Relaxed structures from a DFT study of Si on Ga's site at the threading screw (c-type) dislocation in GaN (P63mc)

They can include metastable forms and reference structures, such as a clean host or a free molecule. Learned potentials proposed many of the starting structures, and made any amorphous part.

The defect in the dipole's cell (Ga335N336Si, charge -1), relaxed in r2SCAN:
672
Lattice="17.5781 -19.2567 2.5678 20.6375 19.2567 -2.5087 0 0 10.3674" pbc="T T T"
N 15.38 13.295 -1.42
N 16.966 10.529 -1.347
N 23.312 10.563 -1.29
N 24.895 13.334 -1.287
N 20.14 10.547 -1.242
N 18.55 13.305 -1.207
N 21.723 13.322 -1.166
N 20.117 16.081 -0.972
N 23.292 16.095 -0.999
Ga 13.748 8.696 -0.922
Ga 26.515 8.736 -0.855
Ga 15.345 11.451 -0.817
Ga 15.342 5.947 -0.655
Ga 16.94 8.7 -0.685
Ga 24.922 11.482 -0.719
Ga 24.916 5.986 -0.628
Ga 20.134 8.714 -0.588
Ga 23.327 8.728 -0.644
Ga 18.536 11.455 -0.627
Ga 21.73 11.47 -0.594
Ga 16.933 14.205 -0.602
Ga 18.539 5.961 -0.497
Ga 21.73 5.976 -0.486
Ga 20.125 14.212 -0.476
Ga 23.318 14.225 -0.512
N 4.252 3.241 -0.259
Ga 16.951 3.211 -0.316
Ga 20.139 3.222 -0.256
Ga 23.313 3.238 -0.304
Ga 18.512 16.959 -0.283
Ga 21.699 16.967 -0.243
Ga 12.198 0.46 0.026
Ga 15.387 0.466 0.002
Ga 18.572 0.468 0.02
Ga 21.746 0.481 0.038
Ga 24.896 0.513 0.027
N 32.869 3.279 -0.036
N 7.496 3.229 0.056
N 9.262 0.388 0.236
Ga 2.633 2.288 0.218
Ga 17.01 -2.285 0.334
Ga 5.827 2.286 0.348
Ga 34.453 2.277 0.333
Ga 23.387 -2.264 0.397
N 28.238 -3.177 0.472
Ga 13.827 -2.284 0.491
N 9.05 5.947 0.5
N 31.187 5.98 0.511
Ga 26.564 -2.23 0.622
Ga 31.118 2.588 0.628
N 10.617 8.699 0.691
Ga 24.981 -5.017 0.785
N 8.948 -3.143 0.783
N 10.737 3.212 0.808
Ga 32.875 5.065 0.828
N 29.646 8.757 0.768
N 7.43 -5.921 0.931
Ga 12.244 -5.023 0.918
Ga 10.635 -2.244 0.945
Ga 9.049 2.383 0.872
Ga 7.391 5.03 0.869
N 29.218 3.437 0.981
N 12.219 5.94 0.971
N 27.975 6.082 0.99
N 13.79 8.691 1.033
Ga 26.566 -7.787 1.076
N 31.369 -3.164 1.085
Ga 8.984 7.776 1.146
N 26.448 8.781 1.099
N 15.389 11.433 1.136
Ga 10.649 -7.771 1.156
Ga 28.151 -5.002 1.175
N 24.884 11.517 1.236
N 5.813 -3.161 1.316
N 15.368 5.916 1.302
N 24.876 5.972 1.326
N 16.961 8.682 1.269
N 23.301 8.73 1.309
N 18.552 11.457 1.326
N 16.978 14.213 1.349
Ga 29.738 -7.792 1.431
Ga 9.063 -4.983 1.373
N 13.797 3.134 1.443
N 26.37 3.187 1.425
Ga 10.58 5.021 1.39
N 20.133 8.704 1.365
N 21.72 11.483 1.359
N 23.304 14.26 1.442
Ga 7.476 -7.768 1.517
N 34.522 -3.179 1.476
Ga 29.732 -2.192 1.493
Ga 29.606 5.177 1.457
N 18.546 5.93 1.458
N 21.717 5.95 1.469
Ga 12.161 7.783 1.533
N 20.137 14.235 1.477
Ga 31.325 -5.031 1.641
N 16.966 3.163 1.642
Ga 28.076 7.878 1.596
Ga 13.755 10.532 1.634
N 7.161 -0.371 1.662
N 32.856 -0.366 1.748
N 28.231 0.393 1.714
N 20.136 3.178 1.7
N 23.287 3.187 1.653
Ga 26.507 10.598 1.741
N 18.553 16.992 1.67
N 21.713 17.004 1.711
Ga 5.875 -5.028 1.791
N 1.019 -0.409 1.832
N 4.162 -0.389 1.798
Ga 15.344 7.779 1.838
Ga 15.368 13.252 1.811
Ga 7.396 -2.252 1.891
N 36.058 -0.41 1.873
Ga 13.749 5.025 1.871
Ga 26.507 5.07 1.873
Ga 24.918 7.823 1.883
Ga 16.949 10.523 1.883
Ga 23.328 10.566 1.94
Ga 24.922 13.332 1.943
N 29.546 -0.247 2.009
N 12.251 0.288 1.981
N 15.414 0.393 1.958
N 18.589 0.416 1.977
N 21.774 0.423 1.997
N 24.974 0.416 1.995
Ga 28.015 2.338 1.962
Ga 18.541 7.788 2.003
Ga 21.733 7.806 2.02
Ga 20.138 10.544 1.988
Ga 18.544 13.282 2.02
Ga 32.895 -2.282 2.074
Ga 12.228 2.217 2.058
Ga 16.946 5.039 2.106
Ga 23.325 5.063 2.12
Ga 21.73 13.305 2.063
N 18.619 -16.021 2.232
Ga 4.246 -2.278 2.183
N 2.623 2.351 2.174
Ga 20.139 5.05 2.182
Ga 23.317 16.063 2.228
N 15.417 -16.027 2.273
N 17.019 -2.337 2.289
N 20.211 -2.327 2.275
Ga 8.804 0.342 2.309
Ga 15.378 2.286 2.326
Ga 24.887 2.319 2.342
N 34.46 2.35 2.293
N 5.806 2.379 2.297
Ga 20.125 16.043 2.256
N 13.839 -2.36 2.442
N 23.414 -2.324 2.357
Ga 18.556 2.298 2.413
Ga 21.731 2.308 2.426
N 17.002 -13.285 2.489
N 20.212 -13.283 2.502
N 18.616 -5.07 2.492
N 21.813 -5.063 2.54
Ga 31.348 0.631 2.501
N 13.796 -13.259 2.633
N 18.608 -10.547 2.603
N 17.013 -7.809 2.633
N 20.213 -7.806 2.619
N 15.421 -5.078 2.592
N 26.648 -2.332 2.604
Ga 34.461 0.449 2.619
Ga 2.595 0.462 2.575
Ga 5.713 0.474 2.58
Ga 37.644 0.453 2.635
N 31.229 2.525 2.586
N 23.425 -13.29 2.687
N 15.406 -10.542 2.681
N 21.815 -10.546 2.681
N 25.012 -5.05 2.741
Ga 17.008 -0.454 2.712
Ga 20.187 -0.447 2.72
Ga 17.018 -16.974 2.773
N 13.812 -7.81 2.803
N 23.414 -7.801 2.755
Ga 13.847 -0.459 2.76
Ga 23.378 -0.434 2.755
Ga 26.594 -0.418 2.778
N 8.964 2.269 2.828
N 7.421 5.058 2.823
N 32.853 5.134 2.782
N 25.015 -10.553 2.914
N 12.194 -10.527 2.922
N 12.234 -5.085 2.87
N 10.681 -2.419 2.905
Ga 18.603 -14.221 3.045
N 26.601 -7.802 3.032
Ga 18.619 -3.201 2.989
Ga 21.807 -3.19 3.026
Ga 4.201 3.212 2.967
Ga 15.408 -14.226 3.099
Ga 21.79 -14.221 3.139
N 10.61 -7.759 3.113
N 28.202 -5.063 3.134
Ga 15.446 -3.209 3.076
Ga 10.716 -0.533 3.111
N 9.03 7.762 3.104
Ga 17.013 -11.471 3.23
Ga 20.2 -11.466 3.234
Ga 17.03 -5.96 3.21
Ga 20.211 -5.952 3.187
Ga 25.008 -3.165 3.196
Ga 32.905 3.244 3.154
Ga 15.431 -8.716 3.345
Ga 18.613 -8.713 3.257
Ga 21.797 -8.707 3.322
Ga 23.394 -5.942 3.313
N 9.011 -4.984 3.334
Ga 7.376 3.177 3.268
Ga 13.829 -11.457 3.386
Ga 23.382 -11.469 3.399
N 29.784 -7.806 3.388
Ga 13.854 -5.972 3.392
Ga 12.304 -3.237 3.373
N 29.93 -2.473 3.435
N 10.626 4.968 3.352
N 29.625 5.136 3.395
Ga 24.974 -8.713 3.535
N 7.429 -7.739 3.474
N 12.203 7.746 3.491
Ga 12.237 -8.7 3.581
Ga 26.56 -5.951 3.6
N 31.415 -5.096 3.591
N 28.054 7.839 3.552
N 13.791 10.518 3.59
Ga 10.642 -11.454 3.702
Ga 10.656 -5.927 3.738
N 5.843 -4.972 3.749
Ga 28.199 -3.226 3.69
Ga 8.977 5.922 3.724
Ga 31.308 5.983 3.745
N 26.481 10.586 3.696
N 13.796 4.982 3.829
N 26.468 5.055 3.834
N 15.377 7.757 3.794
N 24.894 7.81 3.838
N 16.97 10.523 3.836
N 15.387 13.28 3.763
Ga 9.062 -8.678 3.924
Ga 28.149 -8.717 3.861
N 7.43 -2.168 3.85
N 27.961 2.266 3.896
Ga 29.617 3.284 3.905
Ga 10.571 8.694 3.918
N 20.143 10.543 3.941
N 23.312 10.565 3.894
N 24.893 13.338 3.899
Ga 29.75 -5.971 4.01
Ga 9.079 -3.161 3.987
N 32.995 -2.277 4.021
Ga 29.757 -0.663 4.039
N 12.242 2.175 4.003
Ga 10.564 3.135 4.001
N 18.554 7.773 3.957
N 21.726 7.792 3.973
Ga 29.703 8.736 3.997
N 18.558 13.295 3.973
N 21.724 13.321 4.018
N 4.254 -2.229 4.138
N 16.967 5.008 4.061
N 20.141 5.024 4.136
N 23.307 5.04 4.074
Ga 7.476 -5.92 4.159
Ga 12.153 5.927 4.199
Ga 28.095 6.017 4.24
N 20.12 16.078 4.211
N 23.292 16.096 4.184
Ga 31.396 -3.307 4.337
N 15.384 2.245 4.28
N 24.877 2.287 4.294
Ga 13.749 8.692 4.262
Ga 26.512 8.75 4.334
N 18.56 2.263 4.368
N 21.729 2.274 4.38
Ga 15.348 11.441 4.368
Ga 5.894 -3.171 4.542
N 31.354 0.435 4.465
N 2.644 0.502 4.528
N 5.849 0.536 4.513
Ga 15.344 5.945 4.529
Ga 16.942 8.695 4.5
Ga 23.328 8.729 4.54
Ga 24.92 11.487 4.467
N 34.498 0.48 4.579
N 37.673 0.491 4.59
Ga 26.511 3.262 4.65
Ga 24.925 5.99 4.551
Ga 20.137 8.711 4.596
Ga 18.539 11.449 4.556
Ga 21.73 11.469 4.59
Ga 16.944 14.188 4.577
N 17.015 -16.917 4.731
Ga 34.528 -3.236 4.69
N 13.78 -0.507 4.717
N 16.982 -0.49 4.667
N 20.168 -0.482 4.675
N 23.332 -0.477 4.71
N 26.438 -0.471 4.748
Ga 13.743 3.197 4.666
Ga 18.542 5.959 4.687
Ga 21.735 5.975 4.698
Ga 20.128 14.209 4.707
Ga 23.318 14.226 4.672
N 18.605 -3.225 4.944
Ga 7.505 -0.403 4.902
Ga 28.06 0.525 4.95
N 4.253 3.241 4.924
Ga 16.954 3.21 4.869
Ga 20.145 3.222 4.93
Ga 23.326 3.244 4.885
Ga 18.515 16.949 4.905
Ga 21.7 16.965 4.941
N 18.605 -14.172 5
N 15.397 -3.229 5.032
N 21.812 -3.221 4.983
Ga 32.892 -0.519 4.97
Ga 4.254 -0.447 5.032
N 15.405 -14.171 5.057
N 21.801 -14.167 5.093
N 20.216 -5.962 5.142
Ga 1.05 -0.46 5.061
Ga 36.078 -0.475 5.1
N 10.465 -0.403 5.091
N 32.87 3.249 5.085
N 17.007 -11.437 5.184
N 20.209 -11.437 5.188
N 18.612 -8.701 5.21
N 17.01 -5.963 5.164
N 25.026 -3.216 5.157
Ga 12.199 0.461 5.209
Ga 15.388 0.466 5.186
Ga 18.575 0.469 5.205
Ga 21.751 0.482 5.223
Ga 24.906 0.515 5.211
N 7.496 3.228 5.24
N 13.809 -11.423 5.342
N 15.408 -8.696 5.299
N 21.816 -8.704 5.277
N 13.799 -5.956 5.349
N 23.422 -5.963 5.27
N 12.17 -3.201 5.336
N 23.41 -11.451 5.353
N 9.263 0.389 5.42
Ga 2.634 2.288 5.402
Ga 15.423 -16.057 5.496
Ga 18.602 -16.05 5.46
N 12.201 -8.686 5.538
N 25.015 -8.721 5.491
Ga 17.012 -2.283 5.518
Ga 20.202 -2.278 5.503
Ga 5.827 2.286 5.532
Ga 34.474 2.273 5.516
N 26.619 -5.963 5.558
Ga 23.392 -2.262 5.582
Ga 31.356 2.16 5.641
Ga 17.009 -13.302 5.716
Ga 20.192 -13.296 5.73
N 10.608 -11.432 5.66
N 10.592 -5.925 5.698
Ga 18.615 -5.033 5.722
N 28.257 -3.179 5.65
Ga 13.828 -2.282 5.674
N 9.051 5.945 5.684
N 31.245 5.98 5.7
Ga 18.607 -10.544 5.833
N 28.196 -8.735 5.818
Ga 20.206 -7.787 5.849
Ga 15.43 -5.036 5.823
Ga 21.802 -5.027 5.769
Ga 26.576 -2.231 5.802
Ga 13.837 -13.286 5.872
Ga 23.374 -13.304 5.913
Ga 15.426 -10.54 5.914
Ga 21.792 -10.543 5.91
N 9.019 -8.681 5.88
Ga 17.021 -7.788 5.865
N 29.684 3.202 5.868
N 10.617 8.694 5.874
Ga 13.836 -7.785 6.034
Ga 23.391 -7.786 5.984
N 29.792 -5.968 5.967
Ga 24.984 -5.016 5.968
N 8.948 -3.139 5.967
N 10.738 3.211 5.992
Ga 32.874 5.001 6.019
N 29.661 8.737 5.953
Ga 24.977 -10.557 6.141
Ga 12.241 -10.531 6.149
N 7.429 -5.914 6.115
Ga 12.246 -5.019 6.102
Ga 10.635 -2.242 6.129
Ga 9.049 2.383 6.056
Ga 7.391 5.029 6.053
N 12.22 5.938 6.155
N 28.08 5.966 6.186
N 13.791 8.687 6.217
Ga 10.652 -7.761 6.341
Ga 26.567 -7.788 6.258
N 31.403 -3.207 6.268
Ga 8.983 7.774 6.33
N 26.486 8.736 6.287
N 15.392 11.423 6.321
Ga 28.153 -5.011 6.356
N 24.899 11.5 6.421
N 5.813 -3.159 6.501
N 15.372 5.913 6.486
N 24.916 5.948 6.508
N 16.965 8.676 6.454
N 20.142 8.696 6.549
N 23.317 8.717 6.494
N 18.561 11.443 6.509
N 21.728 11.475 6.543
N 16.996 14.181 6.529
Ga 29.739 -7.799 6.616
Ga 9.064 -4.979 6.557
N 34.542 -3.202 6.643
N 13.801 3.133 6.627
N 26.565 3.159 6.601
Ga 10.581 5.02 6.574
Ga 29.736 4.994 6.56
N 18.554 5.926 6.642
N 23.31 14.254 6.626
Ga 7.476 -7.76 6.701
Ga 29.759 -2.258 6.669
N 21.736 5.94 6.653
Ga 12.162 7.781 6.717
N 20.144 14.229 6.661
Ga 31.332 -5.058 6.835
N 7.162 -0.369 6.847
N 16.975 3.161 6.826
N 23.355 3.177 6.839
Ga 28.12 7.805 6.775
Ga 13.755 10.528 6.818
N 32.821 -0.452 6.942
N 28.39 0.39 6.899
N 20.161 3.174 6.885
Ga 26.523 10.569 6.922
N 18.558 16.983 6.858
N 21.718 17.001 6.895
Ga 5.875 -5.025 6.975
N 1.017 -0.41 7.016
N 4.162 -0.389 6.982
Ga 15.347 7.776 7.022
Ga 15.373 13.245 6.994
Ga 7.396 -2.251 7.075
N 36.052 -0.423 7.059
N 15.417 0.393 7.142
Ga 28.267 2.323 7.118
Ga 13.751 5.023 7.055
Ga 26.55 5.046 7.067
Ga 24.936 7.805 7.066
Ga 16.953 10.518 7.067
Ga 23.336 10.557 7.124
Ga 24.928 13.321 7.126
N 29.715 -0.289 7.168
N 12.253 0.287 7.165
N 18.597 0.416 7.16
N 21.792 0.423 7.18
N 25.015 0.408 7.174
Ga 12.231 2.216 7.242
Ga 18.547 7.784 7.187
Ga 21.743 7.798 7.204
Ga 20.145 10.536 7.173
Ga 18.555 13.265 7.206
Ga 21.736 13.299 7.247
Ga 32.923 -2.351 7.275
Ga 16.951 5.037 7.29
Ga 23.35 5.054 7.306
N 15.422 -16.023 7.45
N 18.62 -16.02 7.415
Ga 4.246 -2.277 7.367
N 2.626 2.351 7.357
Ga 20.151 5.047 7.366
Ga 20.132 16.039 7.44
Ga 23.322 16.059 7.412
N 17.02 -2.336 7.473
N 20.213 -2.325 7.459
N 23.417 -2.32 7.54
Ga 8.805 0.343 7.494
N 31.577 2.016 7.492
Ga 15.383 2.285 7.51
Ga 24.986 2.313 7.512
N 34.494 2.341 7.47
N 5.807 2.38 7.481
N 13.84 -2.361 7.626
Ga 18.57 2.298 7.597
Ga 21.768 2.307 7.607
N 17.005 -13.286 7.672
N 20.213 -13.283 7.685
N 18.615 -5.069 7.676
N 21.813 -5.062 7.724
Si 31.428 0.386 7.722
N 13.796 -13.284 7.829
N 18.608 -10.547 7.786
N 17.012 -7.81 7.818
N 20.213 -7.806 7.802
N 15.421 -5.078 7.776
N 26.65 -2.346 7.778
Ga 34.455 0.449 7.795
Ga 2.593 0.462 7.758
Ga 5.713 0.475 7.764
Ga 37.64 0.451 7.817
N 23.424 -13.292 7.87
N 15.404 -10.548 7.868
N 21.814 -10.547 7.865
N 23.412 -7.803 7.939
N 25.008 -5.053 7.924
Ga 13.849 -0.46 7.944
Ga 17.012 -0.453 7.895
Ga 20.196 -0.444 7.904
Ga 23.398 -0.429 7.941
Ga 17.022 -16.973 7.958
N 13.814 -7.811 7.987
Ga 26.624 -0.43 7.969
N 8.964 2.269 8.012
N 32.81 5.021 7.975
N 7.42 5.058 8.007
N 25.013 -10.559 8.096
N 12.2 -10.53 8.106
N 12.235 -5.087 8.054
N 10.682 -2.42 8.088
Ga 18.605 -14.222 8.23
N 26.594 -7.817 8.213
Ga 18.621 -3.2 8.172
Ga 21.809 -3.188 8.21
Ga 4.202 3.212 8.151
Ga 15.417 -14.23 8.29
Ga 21.79 -14.222 8.323
N 10.611 -7.765 8.298
N 28.181 -5.107 8.311
Ga 15.447 -3.21 8.26
Ga 10.717 -0.534 8.295
N 9.029 7.763 8.288
Ga 17.013 -11.473 8.415
Ga 20.199 -11.467 8.418
Ga 18.613 -8.713 8.441
Ga 17.029 -5.961 8.394
Ga 20.21 -5.951 8.371
Ga 25.004 -3.166 8.379
Ga 32.838 3.114 8.362
Ga 15.43 -8.721 8.53
Ga 21.796 -8.708 8.506
Ga 23.391 -5.943 8.497
N 9.012 -4.988 8.518
Ga 7.376 3.178 8.452
N 10.626 4.968 8.536
N 29.584 4.974 8.535
Ga 13.825 -11.473 8.572
Ga 23.38 -11.472 8.583
N 29.783 -7.815 8.573
Ga 13.855 -5.974 8.577
Ga 12.304 -3.239 8.557
N 29.87 -2.589 8.581
Ga 24.969 -8.721 8.719
N 7.434 -7.75 8.658
N 12.203 7.748 8.675
N 28.058 7.804 8.727
Ga 12.239 -8.705 8.767
Ga 26.545 -5.973 8.785
N 31.416 -5.116 8.782
N 13.789 10.522 8.774
Ga 10.655 -11.47 8.898
Ga 10.656 -5.932 8.922
N 5.846 -4.977 8.932
Ga 28.156 -3.28 8.875
Ga 8.977 5.923 8.908
Ga 31.242 5.899 8.913
N 26.484 10.574 8.876
Ga 28.147 -8.722 9.045
N 7.431 -2.17 9.034
N 13.794 4.982 9.012
N 26.448 5.032 9.022
N 15.376 7.759 8.977
N 24.892 7.803 9.02
Ga 9.065 -8.693 9.108
N 27.899 2.211 9.074
N 18.552 7.775 9.14
Ga 10.571 8.696 9.102
Ga 29.745 -5.979 9.194
Ga 9.08 -3.164 9.171
N 33.035 -2.367 9.211
Ga 29.712 -0.783 9.201
N 12.241 2.175 9.186
Ga 10.563 3.135 9.184
N 16.965 5.009 9.244
N 21.724 7.792 9.156
Ga 29.697 8.716 9.179
Ga 7.478 -5.928 9.342
N 4.256 -2.231 9.322
N 20.137 5.024 9.319
N 23.299 5.037 9.258
N 31.393 0.018 9.359
Ga 29.528 3.178 9.425
Ga 12.152 5.929 9.382
Ga 28.092 5.972 9.407
Ga 31.385 -3.311 9.513
N 15.381 2.245 9.463
N 18.555 2.262 9.55
N 24.848 2.27 9.456
N 21.717 2.271 9.558
Ga 5.895 -3.174 9.725
N 2.644 0.501 9.711
N 5.849 0.535 9.697
N 16.98 -0.492 9.85
N 34.495 0.481 9.751
N 37.673 0.489 9.772
Ga 13.742 3.197 9.849
Ga 26.472 3.244 9.841
N 17.024 -16.92 9.913
Ga 34.551 -3.278 9.886
N 13.778 -0.508 9.9
N 20.163 -0.484 9.858
N 23.323 -0.481 9.893
N 26.413 -0.492 9.923
N 18.603 -3.227 10.127
Ga 7.504 -0.404 10.085
Ga 28.051 0.493 10.124
N 15.4 -14.181 10.245
N 18.602 -14.173 10.184
N 15.395 -3.232 10.216
N 21.808 -3.223 10.166
Ga 32.926 -0.566 10.152
Ga 1.051 -0.461 10.243
Ga 4.254 -0.448 10.215
N 21.8 -14.166 10.277
N 17.006 -5.968 10.349
N 20.214 -5.964 10.326
N 25.018 -3.221 10.34
Ga 36.076 -0.474 10.279
N 10.465 -0.405 10.275
N 17.003 -11.441 10.368
N 20.207 -11.437 10.372
N 18.609 -8.703 10.394
N 13.791 -11.458 10.525
N 23.409 -11.451 10.537
N 15.401 -8.709 10.484
N 21.814 -8.705 10.461
N 13.796 -5.964 10.533
N 23.42 -5.965 10.454
N 12.169 -3.204 10.52
Ga 18.605 -16.052 10.644
Ga 15.428 -16.066 10.683
N 12.195 -8.707 10.724
N 25.014 -8.722 10.676
N 26.616 -5.964 10.745
Ga 20.199 -2.279 10.686
Ga 17.001 -13.305 10.902
Ga 20.189 -13.297 10.914
N 10.596 -11.484 10.855
N 10.591 -5.932 10.882
Ga 18.612 -5.036 10.906
Ga 13.798 -13.335 11.044
Ga 18.602 -10.546 11.016
N 28.196 -8.733 11.003
Ga 17.015 -7.795 11.048
Ga 20.203 -7.788 11.032
Ga 15.427 -5.04 11.007
Ga 21.8 -5.029 10.953
Ga 23.374 -13.304 11.097
Ga 15.411 -10.559 11.095
Ga 21.79 -10.544 11.094
N 9.019 -8.697 11.064
Ga 13.829 -7.796 11.217
Ga 23.39 -7.787 11.168
N 29.788 -5.96 11.152
Ga 12.227 -10.56 11.333
Ga 24.976 -10.556 11.325
